Relaxed structures from a DFT study of the etch step (*O)3Si(OH) + HCl(g) + H2O(g) → (*O)3SiCl + H2O(g) + H2O(g) (HCl replacing OH, with H2O as the proton's relay) on α-cristobalite SiO2(101) with 4.9 single silanols per nm²

They can include metastable forms and reference structures, such as a clean host or a free molecule. Learned potentials proposed many of the starting structures, and made any amorphous part.

A slab (ClH19O65Si32), relaxed in r2SCAN+rVV10 with the first 40 atoms held:
117
Lattice="12.8567 0 0 -2.0524 12.6918 0 0 0 25" pbc="T T F"
H 7.08 2.814 6
H 3.353 5.987 6
H -0.375 9.16 6
H 8.755 12.333 6
H 1.73 0.184 6.474
H 10.859 3.357 6.474
H 7.132 6.53 6.474
H 3.405 9.703 6.474
O 5.86 1.102 7.332
O 2.133 4.275 7.332
O 11.262 7.448 7.332
O 7.535 10.621 7.332
Si 6.589 2.542 7.355
Si 2.862 5.715 7.355
Si -0.866 8.888 7.355
Si 8.264 12.061 7.355
Si 2.254 0.295 7.843
O 9.267 0.518 7.774
Si 11.383 3.467 7.843
O 5.539 3.691 7.774
Si 7.656 6.64 7.843
O 1.812 6.864 7.774
Si 3.929 9.813 7.843
O 10.941 10.037 7.774
O 0 2.816 7.898
O 9.129 5.989 7.898
O 5.402 9.162 7.898
O 1.675 12.335 7.898
Si 5.232 0.017 8.345
O 2.383 1.84 8.29
Si 1.505 3.19 8.345
O 11.512 5.013 8.29
Si 10.634 6.363 8.345
O 7.785 8.186 8.29
Si 6.907 9.536 8.345
O 4.058 11.358 8.29
O 7.806 2.577 8.414
O 4.078 5.75 8.414
O 0.351 8.923 8.414
O 9.481 12.096 8.414
Si 9.102 1.723 8.849
O 10.412 2.667 8.868
Si 5.372 4.892 8.851
O 6.681 5.841 8.865
Si 1.653 8.066 8.851
O 2.953 9.025 8.861
Si 10.779 11.234 8.85
O -0.777 12.194 8.865
O 5.276 0.659 9.823
O 1.501 3.816 9.833
O 10.692 6.988 9.83
O 6.948 10.177 9.823
O 5.125 4.32 10.339
O 10.581 10.636 10.338
O 8.884 1.177 10.362
O 1.484 7.499 10.351
O 9.249 5.294 11.202
O 5.534 8.485 11.239
O 1.785 11.682 11.232
Si 4.625 0.403 11.272
Si 0.897 3.609 11.312
Si 10.037 6.71 11.276
Si 6.315 9.902 11.276
O 0.128 2.176 11.352
O 3.61 1.601 11.627
O 9.003 7.911 11.597
O 5.306 11.115 11.63
O -0.121 4.799 11.679
Si 9.387 1.37 11.881
O 7.148 3.846 11.945
Si 5.675 4.493 11.852
Si 1.98 7.708 11.88
Si 11.086 10.818 11.865
O 10.857 0.73 12.079
O 3.452 7.087 12.107
O -0.283 10.236 12.069
O -1.675 12.39 12.233
Si 8.649 4.299 12.335
O 5.82 6.052 12.254
O 2.117 9.277 12.257
O 5.802 0.406 12.389
Si 12.407 1.067 12.363
O 9.497 2.909 12.358
O 2.1 3.626 12.386
O 11.169 6.722 12.427
Si 5.001 7.439 12.368
O 7.484 9.919 12.392
Si 1.252 10.633 12.353
Si 3.387 2.732 12.77
Si -0.326 5.934 12.835
O 0.923 6.962 12.829
Si 8.788 9.024 12.753
O 10.063 10.024 12.833
Si 5.057 12.233 12.77
O 8.389 0.554 12.884
O 4.679 3.702 12.851
O 8.725 5.107 13.731
O 5.222 8.126 13.83
O 1.414 11.33 13.82
O 12.46 1.597 13.915
O 3.021 2.016 14.182
H 6.112 8.047 14.198
O 8.444 8.295 14.162
O 4.754 11.532 14.204
H 3.338 1.117 14.321
H 0.446 1.87 14.298
O -0.383 5.313 14.311
H 8.749 7.384 14.265
H 5.06 10.627 14.33
H 2.267 11.212 14.253
H 9.067 4.66 14.539
H 9.507 0.962 14.666
H 11.705 4.875 14.703
H 11.071 1.252 14.787
O 10.21 1.225 15.284
H 10.087 2.369 15.636
Cl 10.129 3.861 16.082

A slab (ClH19O65Si32), relaxed in r2SCAN+rVV10 with the first 40 atoms held:
117
Lattice="12.8567 0 0 -2.0524 12.6918 0 0 0 25" pbc="T T F"
H 7.08 2.814 6
H 3.353 5.987 6
H -0.375 9.16 6
H 8.755 12.333 6
H 1.73 0.184 6.474
H 10.859 3.357 6.474
H 7.132 6.53 6.474
H 3.405 9.703 6.474
O 5.86 1.102 7.332
O 2.133 4.275 7.332
O 11.262 7.448 7.332
O 7.535 10.621 7.332
Si 6.589 2.542 7.355
Si 2.862 5.715 7.355
Si -0.866 8.888 7.355
Si 8.264 12.061 7.355
Si 2.254 0.295 7.843
O 9.267 0.518 7.774
Si 11.383 3.467 7.843
O 5.539 3.691 7.774
Si 7.656 6.64 7.843
O 1.812 6.864 7.774
Si 3.929 9.813 7.843
O 10.941 10.037 7.774
O 0 2.816 7.898
O 9.129 5.989 7.898
O 5.402 9.162 7.898
O 1.675 12.335 7.898
Si 5.232 0.017 8.345
O 2.383 1.84 8.29
Si 1.505 3.19 8.345
O 11.512 5.013 8.29
Si 10.634 6.363 8.345
O 7.785 8.186 8.29
Si 6.907 9.536 8.345
O 4.058 11.358 8.29
O 7.806 2.577 8.414
O 4.078 5.75 8.414
O 0.351 8.923 8.414
O 9.481 12.096 8.414
Si 9.112 1.723 8.844
Si 1.648 8.062 8.849
Si 10.776 11.237 8.848
O 10.408 2.682 8.863
Si 5.378 4.891 8.857
O 6.679 5.848 8.861
O 2.949 9.022 8.865
O -0.772 12.186 8.866
O 1.524 3.869 9.8
O 10.673 7.027 9.812
O 6.925 10.171 9.829
O 5.226 0.591 9.866
O 8.969 1.145 10.344
O 1.448 7.454 10.33
O 10.527 10.668 10.337
O 5.209 4.31 10.357
O 9.211 5.374 11.208
O 0.221 2.136 11.251
Si 0.911 3.602 11.261
Si 10.009 6.779 11.255
O 5.477 8.546 11.291
Si 6.286 9.944 11.29
Si 4.618 0.414 11.355
O 1.73 11.724 11.446
O -0.168 4.75 11.621
O 8.996 7.985 11.603
O 5.3 11.18 11.637
O 3.657 1.657 11.709
Si 9.513 1.405 11.847
Si 11.072 10.834 11.849
Si 5.719 4.538 11.882
Si 1.956 7.641 11.854
O -0.331 10.144 11.959
O 10.973 0.78 12.106
O 7.192 3.913 12.106
O 3.432 7.03 12.055
O 9.612 2.973 12.198
O 5.85 6.111 12.218
O 2.073 9.21 12.221
O 2.112 3.71 12.326
Si 8.732 4.319 12.345
O -1.589 12.386 12.253
Si 12.532 1.103 12.381
O 11.172 6.777 12.378
Si 4.957 7.448 12.373
O 7.457 9.968 12.404
Si 1.172 10.534 12.388
O 5.813 0.397 12.461
Si -0.378 5.898 12.748
O 8.456 0.653 12.816
Si 3.385 2.831 12.804
O 0.917 6.865 12.821
Si 8.769 9.092 12.763
O 10.042 10.086 12.847
Si 5.152 12.337 12.752
O 4.69 3.787 12.876
O -0.103 1.759 13.848
O 8.956 4.987 13.813
O 5.06 8.059 13.871
O 1.291 10.878 13.971
H 0.813 1.807 14.167
O 2.887 2.245 14.217
H 9.857 4.937 14.162
O -0.755 5.226 14.181
O 8.425 8.379 14.181
H 5.942 8.138 14.253
O 5.098 11.67 14.261
H 8.792 7.505 14.352
H 1.107 11.725 14.422
H -0.268 4.447 14.464
H 3.395 1.656 14.818
H 5.918 11.768 14.754
H 2.54 10.323 15.036
H 3.99 10.926 15.152
O 3.218 10.604 15.705
H 2.735 11.525 16.041
Cl 3.811 0.231 16.223

A slab (ClH19O65Si32), relaxed in r2SCAN+rVV10 with the first 40 atoms held:
117
Lattice="12.8567 0 0 -2.0524 12.6918 0 0 0 25" pbc="T T F"
H 7.08 2.814 6
H 3.353 5.987 6
H -0.375 9.16 6
H 8.755 12.333 6
H 1.73 0.184 6.474
H 10.859 3.357 6.474
H 7.132 6.53 6.474
H 3.405 9.703 6.474
O 5.86 1.102 7.332
O 2.133 4.275 7.332
O 11.262 7.448 7.332
O 7.535 10.621 7.332
Si 6.589 2.542 7.355
Si 2.862 5.715 7.355
Si -0.866 8.888 7.355
Si 8.264 12.061 7.355
Si 2.254 0.295 7.843
O 9.267 0.518 7.774
Si 11.383 3.467 7.843
O 5.539 3.691 7.774
Si 7.656 6.64 7.843
O 1.812 6.864 7.774
Si 3.929 9.813 7.843
O 10.941 10.037 7.774
O 0 2.816 7.898
O 9.129 5.989 7.898
O 5.402 9.162 7.898
O 1.675 12.335 7.898
Si 5.232 0.017 8.345
O 2.383 1.84 8.29
Si 1.505 3.19 8.345
O 11.512 5.013 8.29
Si 10.634 6.363 8.345
O 7.785 8.186 8.29
Si 6.907 9.536 8.345
O 4.058 11.358 8.29
O 7.806 2.577 8.414
O 4.078 5.75 8.414
O 0.351 8.923 8.414
O 9.481 12.096 8.414
Si 9.112 1.724 8.846
Si 1.645 8.061 8.847
Si 10.777 11.239 8.847
O 10.409 2.681 8.862
Si 5.377 4.893 8.858
O 6.679 5.848 8.863
O 2.95 9.017 8.867
O -0.771 12.186 8.864
O 1.532 3.874 9.795
O 10.667 7.029 9.812
O 6.958 10.133 9.843
O 5.229 0.579 9.874
O 1.407 7.455 10.323
O 10.532 10.678 10.337
O 8.966 1.159 10.351
O 5.197 4.329 10.364
O 0.222 2.122 11.217
Si 0.911 3.587 11.248
O 9.211 5.367 11.201
Si 10.008 6.775 11.256
O 5.448 8.554 11.312
Si 6.311 9.922 11.3
Si 4.631 0.385 11.367
O 1.752 11.687 11.445
O -0.176 4.724 11.609
O 8.993 7.975 11.616
O 5.353 11.19 11.593
O 3.662 1.619 11.732
Si 1.928 7.612 11.843
Si 9.5 1.41 11.861
Si 5.699 4.537 11.894
Si 11.07 10.848 11.851
O 3.406 6.982 11.983
O -0.337 10.15 11.965
O 10.968 0.794 12.105
O 7.177 3.925 12.101
O 9.592 2.976 12.227
O 2.057 9.174 12.241
O 2.112 3.686 12.312
Si 8.717 4.328 12.346
O 5.808 6.106 12.283
O -1.588 12.399 12.263
Si 12.529 1.114 12.37
O 11.177 6.759 12.371
Si 4.908 7.444 12.358
Si 1.172 10.512 12.392
O 5.821 0.362 12.48
O 7.447 9.913 12.45
Si -0.389 5.861 12.745
Si 5.168 12.304 12.744
O 8.448 0.647 12.821
Si 3.376 2.806 12.809
O 0.911 6.825 12.823
Si 8.797 9.07 12.798
O 10.029 10.117 12.839
O 4.68 3.765 12.881
O -0.101 1.812 13.819
O 8.911 5.026 13.806
O 5.008 8.149 13.821
O 1.294 10.873 13.973
H 0.812 1.841 14.149
O 2.863 2.246 14.225
H 9.808 5.006 14.169
O -0.763 5.164 14.165
O 8.643 8.362 14.239
O 5.103 11.543 14.207
H 8.601 7.401 14.268
H -0.387 4.297 14.354
H 5.856 10.96 14.366
H 1.022 11.697 14.422
H 4.965 7.592 14.602
H 3.334 1.64 14.842
H 2.513 10.439 15.045
H 3.953 11.054 15.187
O 3.18 10.716 15.734
H 2.663 11.605 16.088
Cl 3.616 0.229 16.264

A slab (ClH19O65Si32), relaxed in r2SCAN+rVV10 with the first 40 atoms held:
117
Lattice="12.8567 0 0 -2.0524 12.6918 0 0 0 25" pbc="T T F"
H 7.08 2.814 6
H 3.353 5.987 6
H -0.375 9.16 6
H 8.755 12.333 6
H 1.73 0.184 6.474
H 10.859 3.357 6.474
H 7.132 6.53 6.474
H 3.405 9.703 6.474
O 5.86 1.102 7.332
O 2.133 4.275 7.332
O 11.262 7.448 7.332
O 7.535 10.621 7.332
Si 6.589 2.542 7.355
Si 2.862 5.715 7.355
Si -0.866 8.888 7.355
Si 8.264 12.061 7.355
Si 2.254 0.295 7.843
O 9.267 0.518 7.774
Si 11.383 3.467 7.843
O 5.539 3.691 7.774
Si 7.656 6.64 7.843
O 1.812 6.864 7.774
Si 3.929 9.813 7.843
O 10.941 10.037 7.774
O 0 2.816 7.898
O 9.129 5.989 7.898
O 5.402 9.162 7.898
O 1.675 12.335 7.898
Si 5.232 0.017 8.345
O 2.383 1.84 8.29
Si 1.505 3.19 8.345
O 11.512 5.013 8.29
Si 10.634 6.363 8.345
O 7.785 8.186 8.29
Si 6.907 9.536 8.345
O 4.058 11.358 8.29
O 7.806 2.577 8.414
O 4.078 5.75 8.414
O 0.351 8.923 8.414
O 9.481 12.096 8.414
Si 1.649 8.062 8.844
Si 9.111 1.721 8.85
O 10.408 2.681 8.862
Si 5.378 4.889 8.853
O 6.676 5.852 8.862
O 2.95 9.022 8.867
Si 10.781 11.238 8.854
O -0.771 12.19 8.865
O 5.189 0.618 9.842
O 1.536 3.885 9.792
O 10.683 7.021 9.814
O 6.883 10.19 9.829
O 5.211 4.292 10.346
O 1.455 7.438 10.321
O 8.967 1.145 10.353
O 10.59 10.668 10.354
O 0.256 2.142 11.234
O 9.224 5.371 11.216
Si 0.923 3.616 11.251
Si 10.024 6.775 11.259
O 5.488 8.568 11.324
Si 6.295 9.976 11.315
Si 4.653 0.487 11.358
O -0.169 4.755 11.602
O 9.018 7.987 11.597
O 1.85 11.757 11.568
O 3.638 1.689 11.705
Si 1.964 7.627 11.839
O 5.299 11.165 11.768
Si 9.531 1.395 11.856
Si 5.737 4.511 11.865
Si -1.726 10.848 11.873
O -0.254 10.204 12.032
O 11.006 0.79 12.07
O 7.207 3.893 12.09
O 3.446 7.01 12.053
O 9.631 2.966 12.201
O 5.886 6.097 12.168
O 2.119 9.193 12.196
O 5.937 0.614 12.329
O 2.115 3.754 12.323
Si 8.744 4.305 12.346
Si 4.978 7.409 12.324
O -1.568 12.404 12.27
Si 12.555 1.121 12.371
O 11.187 6.778 12.385
O 7.505 9.982 12.382
Si 1.265 10.543 12.456
Si -0.367 5.888 12.745
Si 3.377 2.862 12.808
O 0.93 6.861 12.816
Si 8.805 9.101 12.754
O 10.099 10.068 12.848
Si 5.142 12.412 12.795
O 8.523 0.625 12.851
O 4.694 3.807 12.873
O -0.089 1.808 13.827
O 8.945 4.975 13.815
O 5.107 7.956 13.876
O 1.456 10.779 14.054
H 0.825 1.835 14.158
O 2.888 2.282 14.226
H 9.833 4.904 14.191
O -0.723 5.198 14.173
H 6.008 8.018 14.228
O 8.416 8.379 14.16
O 4.829 11.853 14.301
H -0.296 4.363 14.392
H 8.85 7.547 14.376
H 1.62 11.653 14.514
H 4.07 8.981 14.57
H 2.72 9.986 14.659
H 4.22 10.601 14.727
H 3.481 1.686 14.751
H 4.162 12.424 14.812
O 3.648 9.775 15.012
Cl 4.585 0.312 15.652

A slab (ClH15O63Si32), relaxed in r2SCAN+rVV10 with the first 40 atoms held:
111
Lattice="12.8567 0 0 -2.0524 12.6918 0 0 0 25" pbc="T T F"
H 7.08 2.814 6
H 3.353 5.987 6
H -0.375 9.16 6
H 8.755 12.333 6
H 1.73 0.184 6.474
H 10.859 3.357 6.474
H 7.132 6.53 6.474
H 3.405 9.703 6.474
O 5.86 1.102 7.332
O 2.133 4.275 7.332
O 11.262 7.448 7.332
O 7.535 10.621 7.332
Si 6.589 2.542 7.355
Si 2.862 5.715 7.355
Si -0.866 8.888 7.355
Si 8.264 12.061 7.355
Si 2.254 0.295 7.843
O 9.267 0.518 7.774
Si 11.383 3.467 7.843
O 5.539 3.691 7.774
Si 7.656 6.64 7.843
O 1.812 6.864 7.774
Si 3.929 9.813 7.843
O 10.941 10.037 7.774
O 0 2.816 7.898
O 9.129 5.989 7.898
O 5.402 9.162 7.898
O 1.675 12.335 7.898
Si 5.232 0.017 8.345
O 2.383 1.84 8.29
Si 1.505 3.19 8.345
O 11.512 5.013 8.29
Si 10.634 6.363 8.345
O 7.785 8.186 8.29
Si 6.907 9.536 8.345
O 4.058 11.358 8.29
O 7.806 2.577 8.414
O 4.078 5.75 8.414
O 0.351 8.923 8.414
O 9.481 12.096 8.414
Si 9.108 1.721 8.849
Si 10.779 11.239 8.849
O 10.408 2.676 8.863
Si 5.376 4.891 8.854
O 6.678 5.847 8.864
Si 1.648 8.065 8.853
O 2.954 9.018 8.864
O -0.772 12.191 8.864
O 5.269 0.64 9.834
O 1.544 3.841 9.817
O 10.642 7.005 9.825
O 6.922 10.153 9.837
O 8.935 1.138 10.347
O 5.175 4.303 10.345
O 10.57 10.669 10.342
O 1.433 7.51 10.355
O 0.124 2.144 11.211
Si 4.616 0.366 11.279
Si 0.888 3.571 11.261
O 9.211 5.355 11.271
Si 10.003 6.767 11.287
O 5.489 8.505 11.315
Si 6.308 9.899 11.303
O 1.822 11.622 11.254
O 3.581 1.548 11.633
O -0.143 4.757 11.613
O 8.999 7.977 11.649
O 5.291 11.118 11.655
Si 9.455 1.373 11.863
Si 5.679 4.478 11.876
Si 1.947 7.655 11.884
Si -1.757 10.866 11.859
O 3.42 7.022 12.035
O -0.288 10.217 12.017
O 10.916 0.74 12.101
O 7.156 3.859 12.061
O 9.565 2.935 12.23
O -1.603 12.428 12.243
O 5.79 6.037 12.278
O 2.081 9.21 12.333
O 5.789 0.396 12.405
Si 12.465 1.11 12.354
O 2.058 3.58 12.378
Si 8.682 4.284 12.371
O 11.192 6.768 12.381
Si 4.949 7.406 12.387
O 7.47 9.927 12.417
Si 1.237 10.587 12.362
Si 5.097 12.294 12.736
O 8.399 0.602 12.827
Si 3.36 2.701 12.756
O 4.65 3.671 12.83
Si -0.37 5.883 12.759
O 0.918 6.861 12.843
Si 8.814 9.103 12.809
O 10.071 10.115 12.842
O -0.183 1.803 13.814
O 1.354 11.305 13.824
O 8.786 4.906 13.862
O 5.175 7.947 13.9
H 4.978 8.864 14.112
H 0.714 1.76 14.174
O 2.994 1.999 14.179
H 9.665 5.088 14.215
O -0.715 5.17 14.177
H 3.356 1.122 14.343
H -0.419 4.262 14.306
O 8.698 8.464 14.284
H 2.085 11.029 14.385
H 7.985 7.843 14.454
Cl 4.844 11.424 14.585

A slab (ClH15O63Si32), relaxed in r2SCAN+rVV10 with the first 40 atoms held:
111
Lattice="12.8567 0 0 -2.0524 12.6918 0 0 0 25" pbc="T T F"
H 7.08 2.814 6
H 3.353 5.987 6
H -0.375 9.16 6
H 8.755 12.333 6
H 1.73 0.184 6.474
H 10.859 3.357 6.474
H 7.132 6.53 6.474
H 3.405 9.703 6.474
O 5.86 1.102 7.332
O 2.133 4.275 7.332
O 11.262 7.448 7.332
O 7.535 10.621 7.332
Si 6.589 2.542 7.355
Si 2.862 5.715 7.355
Si -0.866 8.888 7.355
Si 8.264 12.061 7.355
Si 2.254 0.295 7.843
O 9.267 0.518 7.774
Si 11.383 3.467 7.843
O 5.539 3.691 7.774
Si 7.656 6.64 7.843
O 1.812 6.864 7.774
Si 3.929 9.813 7.843
O 10.941 10.037 7.774
O 0 2.816 7.898
O 9.129 5.989 7.898
O 5.402 9.162 7.898
O 1.675 12.335 7.898
Si 5.232 0.017 8.345
O 2.383 1.84 8.29
Si 1.505 3.19 8.345
O 11.512 5.013 8.29
Si 10.634 6.363 8.345
O 7.785 8.186 8.29
Si 6.907 9.536 8.345
O 4.058 11.358 8.29
O 7.806 2.577 8.414
O 4.078 5.75 8.414
O 0.351 8.923 8.414
O 9.481 12.096 8.414
Si 9.109 1.721 8.848
Si 10.778 11.238 8.846
O 10.408 2.677 8.863
Si 5.376 4.891 8.854
O 6.679 5.847 8.864
Si 1.648 8.065 8.853
O 2.952 9.019 8.865
O -0.772 12.189 8.865
O 5.265 0.627 9.841
O 1.548 3.842 9.817
O 10.646 7.007 9.824
O 6.924 10.159 9.834
O 8.944 1.136 10.346
O 5.18 4.308 10.347
O 10.55 10.662 10.334
O 1.433 7.505 10.353
O 0.157 2.125 11.21
Si 4.639 0.377 11.302
Si 0.899 3.562 11.261
O 9.222 5.351 11.265
Si 10.01 6.764 11.286
O 5.489 8.518 11.31
Si 6.312 9.91 11.302
O 1.828 11.641 11.315
O -0.148 4.734 11.617
O 3.611 1.569 11.65
O 9.003 7.968 11.655
O 5.303 11.131 11.659
Si 11.102 10.844 11.841
Si 9.473 1.371 11.859
Si 5.694 4.494 11.874
Si 1.948 7.645 11.881
O 3.426 7.023 12.029
O -0.291 10.172 11.962
O 10.937 0.739 12.092
O 7.166 3.866 12.059
O 9.582 2.934 12.222
O -1.586 12.403 12.234
Si 12.49 1.09 12.348
O 5.807 6.055 12.269
O 2.063 9.196 12.346
O 5.819 0.413 12.418
O 2.068 3.588 12.38
Si 8.696 4.281 12.367
O 11.2 6.761 12.379
Si 4.954 7.417 12.381
O 7.48 9.929 12.41
Si 1.218 10.573 12.364
O 8.425 0.606 12.83
Si 3.379 2.726 12.764
O 4.663 3.701 12.839
Si -0.367 5.867 12.757
O 0.928 6.837 12.84
Si 8.817 9.099 12.809
O 10.085 10.1 12.844
Si 5.12 12.297 12.755
O -0.152 1.774 13.811
O 1.323 11.305 13.817
O 8.804 4.9 13.858
O 5.175 7.961 13.893
H 4.942 8.87 14.107
H 0.752 1.747 14.157
O 3.009 2.041 14.195
H 9.685 5.08 14.209
O -0.715 5.163 14.179
H -0.41 4.261 14.317
O 8.695 8.47 14.288
H 3.476 1.233 14.428
H 7.957 7.88 14.467
H 1.19 10.769 14.602
Cl 4.908 11.431 14.597

A slab (ClH15O63Si32), relaxed in r2SCAN+rVV10 with the first 40 atoms held:
111
Lattice="12.8567 0 0 -2.0524 12.6918 0 0 0 25" pbc="T T F"
H 7.08 2.814 6
H 3.353 5.987 6
H -0.375 9.16 6
H 8.755 12.333 6
H 1.73 0.184 6.474
H 10.859 3.357 6.474
H 7.132 6.53 6.474
H 3.405 9.703 6.474
O 5.86 1.102 7.332
O 2.133 4.275 7.332
O 11.262 7.448 7.332
O 7.535 10.621 7.332
Si 6.589 2.542 7.355
Si 2.862 5.715 7.355
Si -0.866 8.888 7.355
Si 8.264 12.061 7.355
Si 2.254 0.294 7.843
O 9.266 0.518 7.774
Si 11.383 3.467 7.843
O 5.539 3.691 7.774
Si 7.656 6.64 7.843
O 1.812 6.864 7.774
Si 3.929 9.813 7.843
O 10.942 10.037 7.774
O 0 2.816 7.898
O 9.129 5.989 7.898
O 5.402 9.162 7.898
O 1.675 12.335 7.898
Si 5.232 0.017 8.345
O 2.383 1.84 8.29
Si 1.505 3.19 8.345
O 11.512 5.013 8.29
Si 10.634 6.363 8.345
O 7.785 8.186 8.29
Si 6.907 9.536 8.345
O 4.058 11.358 8.29
O 7.806 2.577 8.414
O 4.078 5.75 8.414
O 0.351 8.923 8.414
O 9.48 12.096 8.414
Si 9.108 1.722 8.848
O 10.409 2.677 8.863
Si 5.378 4.891 8.853
O 6.678 5.849 8.863
Si 1.649 8.065 8.854
O 2.953 9.02 8.865
Si 10.778 11.237 8.852
O -0.774 12.19 8.865
O 5.258 0.64 9.834
O 1.535 3.837 9.821
O 10.665 7.016 9.817
O 6.899 10.166 9.834
O 8.938 1.149 10.349
O 5.196 4.296 10.344
O 10.559 10.668 10.346
O 1.446 7.497 10.352
O 0.116 2.15 11.236
O 9.186 5.368 11.214
Si 4.595 0.397 11.28
Si 0.875 3.581 11.265
Si 9.989 6.773 11.255
O 5.476 8.536 11.327
Si 6.274 9.94 11.302
O 1.768 11.67 11.272
O 3.58 1.605 11.616
O -0.158 4.772 11.605
O 8.983 7.985 11.595
O 5.276 11.169 11.659
Si 9.44 1.397 11.868
Si 5.68 4.515 11.876
Si 1.936 7.675 11.887
Si 11.071 10.857 11.871
O -0.315 10.223 12.043
O 10.896 0.764 12.132
O 7.156 3.907 12.122
O 3.404 7.047 12.09
O 9.564 2.964 12.222
O 5.794 6.082 12.229
O 2.058 9.236 12.295
O -1.646 12.418 12.26
O 5.761 0.43 12.41
Si 12.45 1.115 12.377
O 2.041 3.612 12.386
Si 8.695 4.32 12.354
O 11.15 6.769 12.382
Si 4.937 7.441 12.404
O 7.46 9.976 12.397
Si 1.213 10.608 12.37
Si -0.393 5.901 12.746
O 8.369 0.654 12.828
Si 3.356 2.744 12.751
O 4.637 3.726 12.831
O 0.885 6.887 12.834
Si 8.764 9.092 12.761
O 10.042 10.08 12.846
Si 5.072 12.332 12.758
O -0.178 1.798 13.837
O 8.919 5.003 13.817
O 1.352 11.292 13.843
O 5.053 8.017 13.91
H 0.727 1.757 14.179
O 2.993 2.039 14.174
H 9.822 4.962 14.161
O -0.76 5.188 14.163
O 8.427 8.364 14.172
H 8.726 7.457 14.295
H 5.931 8.223 14.251
H 3.421 1.202 14.382
H -0.359 4.334 14.355
H 2.088 10.994 14.386
Cl 4.838 11.508 14.608

A slab (ClH15O63Si32), relaxed in r2SCAN+rVV10 with the first 40 atoms held:
111
Lattice="12.8567 0 0 -2.0524 12.6918 0 0 0 25" pbc="T T F"
H 7.08 2.814 6
H 3.353 5.987 6
H -0.375 9.16 6
H 8.755 12.333 6
H 1.73 0.184 6.474
H 10.859 3.357 6.474
H 7.132 6.53 6.474
H 3.405 9.703 6.474
O 5.86 1.102 7.332
O 2.133 4.275 7.332
O 11.262 7.448 7.332
O 7.535 10.621 7.332
Si 6.589 2.542 7.355
Si 2.862 5.715 7.355
Si -0.866 8.888 7.355
Si 8.264 12.061 7.355
Si 2.254 0.295 7.843
O 9.267 0.518 7.774
Si 11.383 3.467 7.843
O 5.539 3.691 7.774
Si 7.656 6.64 7.843
O 1.812 6.864 7.774
Si 3.929 9.813 7.843
O 10.941 10.037 7.774
O 0 2.816 7.898
O 9.129 5.989 7.898
O 5.402 9.162 7.898
O 1.675 12.335 7.898
Si 5.232 0.017 8.345
O 2.383 1.84 8.29
Si 1.505 3.19 8.345
O 11.512 5.013 8.29
Si 10.634 6.363 8.345
O 7.785 8.186 8.29
Si 6.907 9.536 8.345
O 4.058 11.358 8.29
O 7.806 2.577 8.414
O 4.078 5.75 8.414
O 0.351 8.923 8.414
O 9.481 12.096 8.414
Si 9.108 1.722 8.847
O 10.408 2.677 8.863
Si 5.378 4.891 8.853
O 6.678 5.848 8.863
Si 1.649 8.065 8.854
O 2.953 9.02 8.864
Si 10.779 11.237 8.852
O -0.773 12.191 8.864
O 5.258 0.642 9.833
O 1.534 3.837 9.82
O 10.664 7.014 9.818
O 6.899 10.163 9.835
O 8.937 1.149 10.348
O 5.195 4.296 10.344
O 10.564 10.669 10.347
O 1.443 7.496 10.351
O 0.106 2.156 11.233
O 9.178 5.372 11.217
Si 4.591 0.397 11.276
Si 0.872 3.583 11.263
Si 9.986 6.775 11.256
O 5.47 8.536 11.329
Si 6.271 9.939 11.303
O 1.766 11.668 11.264
O 3.574 1.603 11.611
O -0.159 4.777 11.6
O 8.983 7.99 11.595
O 5.275 11.17 11.656
Si 9.436 1.399 11.868
Si 5.675 4.514 11.877
Si 1.932 7.676 11.886
Si 11.069 10.863 11.874
O 10.891 0.765 12.134
O 7.151 3.906 12.124
O 3.398 7.046 12.09
O -0.317 10.231 12.058
O 9.559 2.966 12.221
O 5.788 6.081 12.231
O 2.056 9.238 12.291
O -1.648 12.426 12.259
O 5.754 0.428 12.408
Si 12.444 1.121 12.375
O 2.036 3.61 12.386
Si 8.69 4.321 12.356
O 11.144 6.768 12.385
Si 4.931 7.44 12.405
O 7.453 9.973 12.402
Si 1.215 10.611 12.37
Si 3.35 2.74 12.748
Si -0.396 5.902 12.745
O 8.362 0.657 12.827
O 4.631 3.723 12.83
O 0.879 6.892 12.835
Si 8.763 9.095 12.762
O 10.036 10.09 12.846
Si 5.067 12.333 12.754
O -0.183 1.807 13.835
O 8.913 5.001 13.82
O 1.363 11.3 13.841
O 5.043 8.015 13.911
H 0.72 1.765 14.179
O 2.991 2.027 14.168
H 9.815 4.955 14.166
O -0.757 5.181 14.16
O 8.436 8.367 14.175
H -0.369 4.317 14.335
H 8.735 7.459 14.296
H 5.917 8.225 14.256
H 3.39 1.171 14.351
H 2.142 11.053 14.351
Cl 4.827 11.505 14.604
